Relaxed structures from a DFT study of the aqueous equilibrium [SiO(OH)3]⁻ + C6H6O3 ⇌ [Si(C6H5O3)(OH)4]⁻; ligand, in any protonation state: maltolate

They can include metastable forms and fragments. Learned potentials proposed many of the starting structures.

A dissolved species (6 C, 9 H, 7 O and 1 Si atoms, charge -1, singlet), relaxed in B3LYP-D4 in a continuum of water:
23
pbc="F F F"
Si -0.506 1.667 -1.435
C -1.587 -1.879 0.373
C -0.227 -1.431 0.774
O 0.195 -1.996 1.938
C 1.399 -1.718 2.448
C 2.262 -0.866 1.841
C 1.894 -0.215 0.609
O 2.655 0.592 0.01
C 0.572 -0.549 0.08
O 0.183 -0.032 -1.083
H -1.824 -1.521 -0.635
H -2.344 -1.488 1.073
H -1.647 -2.979 0.395
H 1.588 -2.248 3.382
H 3.236 -0.668 2.29
O -1.159 3.234 -1.863
O -1.061 0.999 -2.885
O -1.443 1.501 -0.037
O 1.016 2.349 -1.294
H -2.041 3.179 -2.254
H -0.891 0.047 -2.93
H -1.953 2.303 0.141
H 1.684 1.72 -0.938

A dissolved species (6 C, 7 H, 6 O and 1 Si atoms, charge -1, singlet), relaxed in B3LYP-D4 in a continuum of water:
20
pbc="F F F"
Si -1.32 -1.648 1.338
C 2.209 -0.829 -0.688
C 1.169 0.233 -0.715
O 1.364 1.146 -1.698
C 0.522 2.175 -1.867
C -0.562 2.361 -1.078
C -0.853 1.438 -0.007
O -1.855 1.559 0.744
C 0.105 0.348 0.144
O -0.044 -0.532 1.158
H 3.198 -0.386 -0.488
H 1.984 -1.57 0.088
H 2.259 -1.332 -1.667
H 0.816 2.817 -2.698
H -1.223 3.211 -1.253
O -2.523 -0.76 2.056
O -0.8 -2.612 2.587
O -1.652 -2.371 -0.011
H -2.469 0.168 1.727
H -0.327 -3.415 2.326

A dissolved species (6 C, 9 H, 7 O and 1 Si atoms, charge -1, singlet), relaxed in B3LYP-D4 in a continuum of water:
23
pbc="F F F"
Si -1.968 -0.913 -0.15
C 0.643 1.228 2.166
C 1.165 0.987 0.795
O 2.516 1.127 0.712
C 3.162 0.958 -0.446
C 2.514 0.64 -1.594
C 1.085 0.462 -1.597
O 0.437 0.157 -2.635
C 0.414 0.662 -0.313
O -0.914 0.581 -0.247
H 1.019 2.188 2.554
H 0.983 0.434 2.852
H -0.453 1.24 2.161
H 4.238 1.106 -0.348
H 3.079 0.512 -2.519
O -0.851 -1.573 0.938
O -3.161 0.154 0.391
O -3.102 -2.259 0.02
O -1.746 -1.242 -1.782
H -1.143 -2.439 1.256
H -1.042 -0.685 -2.188
H -2.871 -3.018 -0.532
H -4.004 -0.306 0.507

A dissolved species (6 C, 7 H, 6 O and 1 Si atoms, charge -1, singlet), relaxed in B3LYP-D4 in a continuum of water:
20
pbc="F F F"
Si -1.98 -1.54 0.078
C 2.089 -1.239 -0.574
C 1.409 0.007 -0.133
O 2.266 0.942 0.347
C 1.825 2.13 0.782
C 0.513 2.464 0.772
C -0.474 1.53 0.285
O -1.706 1.786 0.27
C 0.062 0.261 -0.195
O -0.774 -0.652 -0.735
H 2.783 -1.02 -1.402
H 1.355 -1.981 -0.907
H 2.679 -1.66 0.256
H 2.637 2.768 1.134
H 0.197 3.442 1.137
O -2.418 -2.688 -1.038
O -3.25 -0.471 0.161
O -1.472 -2.162 1.419
H -2.846 -2.367 -1.846
H -2.897 0.45 0.19

A dissolved species with 12 outer waters (6 C, 33 H, 19 O and 1 Si atoms, charge -1, singlet), relaxed in B3LYP-D4 in a continuum of water:
59
pbc="F F F"
Si -0.035 -0.305 0.112
C 2.063 2.027 2.666
C 2.828 1.737 1.426
O 4.167 1.889 1.574
C 5.01 1.678 0.558
C 4.581 1.301 -0.672
C 3.178 1.1 -0.91
O 2.713 0.726 -2.027
C 2.294 1.348 0.219
O 0.971 1.24 0.049
H 2.392 2.984 3.1
H 2.239 1.238 3.416
H 0.99 2.071 2.448
H 6.05 1.844 0.839
H 5.301 1.139 -1.475
O 0.881 -0.838 1.41
O -1.334 0.712 0.37
O -1.125 -1.715 0.102
O 0.51 -0.718 -1.425
H 0.447 -1.465 2.033
H 1.246 -0.149 -1.757
H -0.668 -2.547 -0.086
H -2.222 0.332 0.558
O -2.788 -2.129 2.173
H -3.298 -1.295 2.131
H -2.205 -2.047 1.372
O 0.179 3.657 -0.944
H -0.319 3.539 -1.767
H 0.421 2.74 -0.661
O -1.86 -3.539 -3.626
H -1.801 -3.265 -4.553
H -0.941 -3.438 -3.268
O -4.231 2.98 1.295
H -3.261 3.184 1.31
H -4.576 3.329 2.131
O -1.513 3.225 1.319
H -1.047 3.695 0.599
H -1.385 2.278 1.052
O -5.309 -0.978 -0.93
H -5.747 -1.791 -0.636
H -4.469 -1.279 -1.369
O -3.943 0.217 1.159
H -4.512 -0.148 0.441
H -4.152 1.178 1.228
O 4.367 0.131 -4.114
H 3.769 0.354 -3.357
H 3.77 -0.016 -4.863
O 0.57 -3.208 -2.431
H 1.359 -3.274 -2.988
H 0.579 -2.279 -2.071
O -2.902 -1.534 -1.981
H -2.628 -2.245 -2.605
H -2.262 -1.6 -1.23
O -0.335 -2.364 3.377
H -1.281 -2.237 3.121
H -0.224 -1.863 4.199
O 3.493 -1.656 1.237
H 3.45 -2.601 1.442
H 2.556 -1.35 1.285
